Relaxed surfaces of CsTlF3 (Fm-3m)

Miller indices refer to the conventional cell with roughly a = 9.5 Å. A slab's termination, or an adsorbate's site, needn't be the most stable one. Unless it was free, the lattice is the bulk crystal's, which may come from another functional.

A (111) slab (12 Cs, 36 F and 12 Tl atoms), relaxed in r2SCAN+rVV10 with the first 22 atoms held:
60
Lattice="6.7129 0 0 0 11.6271 0 0 0 32.8233" pbc="T T F"
Tl 0 3.876 13.671
Tl 3.356 9.689 13.671
Cs 3.356 1.938 15.041
Cs 0 7.751 15.041
F 0 1.769 15.161
F 1.825 4.929 15.161
F 4.888 4.929 15.161
F 3.356 7.582 15.161
F 1.532 10.743 15.161
F 5.181 10.743 15.161
Tl 0 0 16.412
Tl 3.356 5.814 16.412
F 1.532 0.884 17.662
F 5.181 0.884 17.662
F 3.356 4.045 17.662
F 1.825 6.698 17.662
F 4.888 6.698 17.662
F 0 9.859 17.662
Cs 0 3.876 17.782
Cs 3.356 9.689 17.782
Tl 3.356 1.938 19.152
Tl 0 7.751 19.152
Tl 0 11.62 8.248
F 1.703 0.856 9.714
F 5.01 0.856 9.714
F 3.356 3.665 9.714
F 0 9.73 9.726
Cs 0 4.119 9.864
F 1.611 6.891 9.854
F 5.102 6.891 9.854
Cs 3.356 9.465 9.865
Tl 3.356 1.873 10.815
Tl 0 7.813 10.899
F 3.356 0.132 12.07
F 1.816 2.745 12.11
F 4.897 2.745 12.11
Cs 3.356 5.746 12.146
F 1.484 8.761 12.165
F 5.229 8.761 12.165
F 0 6.078 12.263
Cs 0 0.026 12.36
Cs 0 11.601 20.463
F 0 5.549 20.56
F 1.484 2.866 20.658
F 5.229 2.866 20.658
Cs 3.356 5.881 20.677
F 1.816 8.883 20.713
F 4.897 8.883 20.713
F 3.356 11.495 20.753
Tl 0 3.814 21.924
Tl 3.356 9.754 22.008
Cs 3.356 2.162 22.958
F 1.611 4.736 22.969
F 5.102 4.736 22.969
Cs 0 7.509 22.959
F 0 1.897 23.097
F 3.356 7.962 23.11
F 1.703 10.771 23.11
F 5.01 10.771 23.11
Tl 0 0.007 24.576

A (111) slab (6 Cs, 18 F and 6 Tl atoms), relaxed in r2SCAN+rVV10 with the first 10 atoms held:
30
Lattice="6.7129 0 0 -3.3565 5.8136 0 0 0 31.453" pbc="T T F"
Cs 3.356 1.938 13.671
F 0 1.769 13.791
F -1.825 4.929 13.791
F 1.825 4.929 13.791
Tl 0 0 15.041
F 1.532 0.884 16.292
F 5.181 0.884 16.292
F 3.356 4.045 16.292
Cs 0 3.876 16.412
Tl 3.356 1.938 17.782
Cs 0 3.876 8.409
F 1.74 1.004 8.653
F 4.973 1.004 8.653
F 3.356 3.805 8.653
Tl 3.356 1.938 9.661
Cs 0 0 10.795
F 3.356 0.205 11.073
F 1.855 2.804 11.073
F 4.858 2.804 11.073
Tl 0 3.876 12.28
Cs 0 0 18.98
F -1.551 2.98 19.435
F 1.551 2.98 19.435
F 0 5.666 19.435
Tl 0 3.876 20.7
Cs 3.356 1.938 21.54
F 0 1.927 21.866
F -1.687 4.85 21.866
F 1.687 4.85 21.866
Tl 0 0 23.288

A (110) slab (8 Cs, 24 F and 8 Tl atoms), relaxed in r2SCAN+rVV10 with the first 16 atoms held:
40
Lattice="6.7129 0 0 0 9.4935 0 0 0 29.5127" pbc="T T F"
Tl 0 0 13.078
Cs 3.356 2.373 13.078
F 0 2.581 13.078
Tl 0 4.747 13.078
F 0 6.913 13.078
Cs 3.356 7.12 13.078
F 1.532 4.747 14.61
F 5.181 4.747 14.61
F 1.825 0 14.903
F 4.888 0 14.903
Tl 3.356 0 16.435
F 3.356 2.166 16.435
Cs 0 2.373 16.435
Tl 3.356 4.747 16.435
Cs 0 7.12 16.435
F 3.356 7.327 16.435
F 1.609 0 8.583
F 5.104 0 8.583
Tl 3.356 4.747 9.716
Tl 3.356 0 9.769
Cs 0 2.088 9.915
Cs 0 7.406 9.915
F 3.356 2.212 10.069
F 3.356 7.282 10.069
F 1.897 0 11.41
F 4.816 0 11.41
F 1.564 4.747 11.488
F 5.149 4.747 11.488
F 1.793 0 18.025
F 4.92 0 18.025
F 1.46 4.747 18.102
F 5.253 4.747 18.102
F 0 2.535 19.444
F 0 6.958 19.444
Cs 3.356 2.659 19.597
Cs 3.356 6.834 19.597
Tl 0 4.747 19.744
Tl 0 0 19.797
F 1.747 4.747 20.929
F 4.966 4.747 20.929

A (100) slab (6 Cs, 18 F and 6 Tl atoms), relaxed in r2SCAN+rVV10 with the first 14 atoms held:
30
Lattice="6.7129 0 0 0 6.7129 0 0 0 30.6203" pbc="T T F"
F 3.356 3.356 12.729
Cs 3.356 0 12.937
Cs 0 3.356 12.937
F 0 0 13.144
Tl 0 0 15.31
F 1.532 1.532 15.31
F 5.181 1.532 15.31
Tl 3.356 3.356 15.31
F 1.532 5.181 15.31
F 5.181 5.181 15.31
F 0 0 17.476
Cs 3.356 0 17.684
Cs 0 3.356 17.684
F 3.356 3.356 17.891
F 3.356 3.356 8.493
Cs 3.356 0 8.767
Tl 0 0 10.575
Tl 3.356 3.356 10.599
F 1.896 1.718 10.778
F 4.817 1.718 10.778
F 1.896 4.995 10.778
F 4.817 4.995 10.778
F 1.896 1.718 19.842
F 4.817 1.718 19.842
F 1.896 4.995 19.842
F 4.817 4.995 19.842
Tl 0 0 20.045
Tl 3.356 3.356 20.022
Cs 3.356 0 21.853
F 3.356 3.356 22.127

A (331) slab (10 Cs, 30 F and 10 Tl atoms), relaxed in r2SCAN+rVV10 with the first 19 atoms held:
50
Lattice="6.7129 0 0 3.3565 14.6305 0 0 0 28.0734" pbc="T T F"
Cs 3.356 2.31 12.403
F 6.713 2.512 12.356
F 4.888 9.659 12.546
F 8.538 9.659 12.546
Tl 0 0 12.948
F 1.532 4.972 13.35
F 5.181 4.972 13.35
F 3.356 12.119 13.54
Cs 6.713 12.32 13.492
Tl 3.356 10.01 14.037
F 3.356 7.902 14.534
Cs 6.713 7.7 14.581
F 1.825 0.419 14.724
F 4.888 0.419 14.724
Tl 3.356 5.39 15.126
F 4.888 10.362 15.527
F 8.538 10.362 15.527
F 3.356 2.878 15.718
Cs 6.713 3.08 15.67
F 4.952 13.584 8.66
F 8.474 13.584 8.66
Cs 6.713 1.487 9.317
F 3.356 1.36 9.671
Tl 6.713 13.856 9.801
Cs 3.356 11.878 10.308
F 1.64 4.308 10.508
F 5.073 4.308 10.508
F 6.713 11.72 10.543
Tl 6.713 9.257 10.759
Cs 3.356 6.501 11.398
F 5.261 14.056 11.478
F 8.165 14.056 11.478
F 6.713 6.858 11.704
Tl 6.713 4.64 11.805
Tl 3.356 0.775 16.212
Cs 3.356 13.269 16.334
F 6.713 13.269 16.633
F 1.461 5.67 16.879
F 5.252 5.67 16.879
Tl 6.713 10.69 17.238
F 6.713 8.196 17.631
F 1.7 1.184 17.658
F 5.013 1.184 17.658
Cs 3.356 8.037 17.737
Tl 6.713 6.092 18.435
F 6.713 3.813 18.74
Cs 3.356 4.024 18.681
Tl 6.713 1.532 19.38
F 1.736 6.367 19.596
F 4.977 6.367 19.596
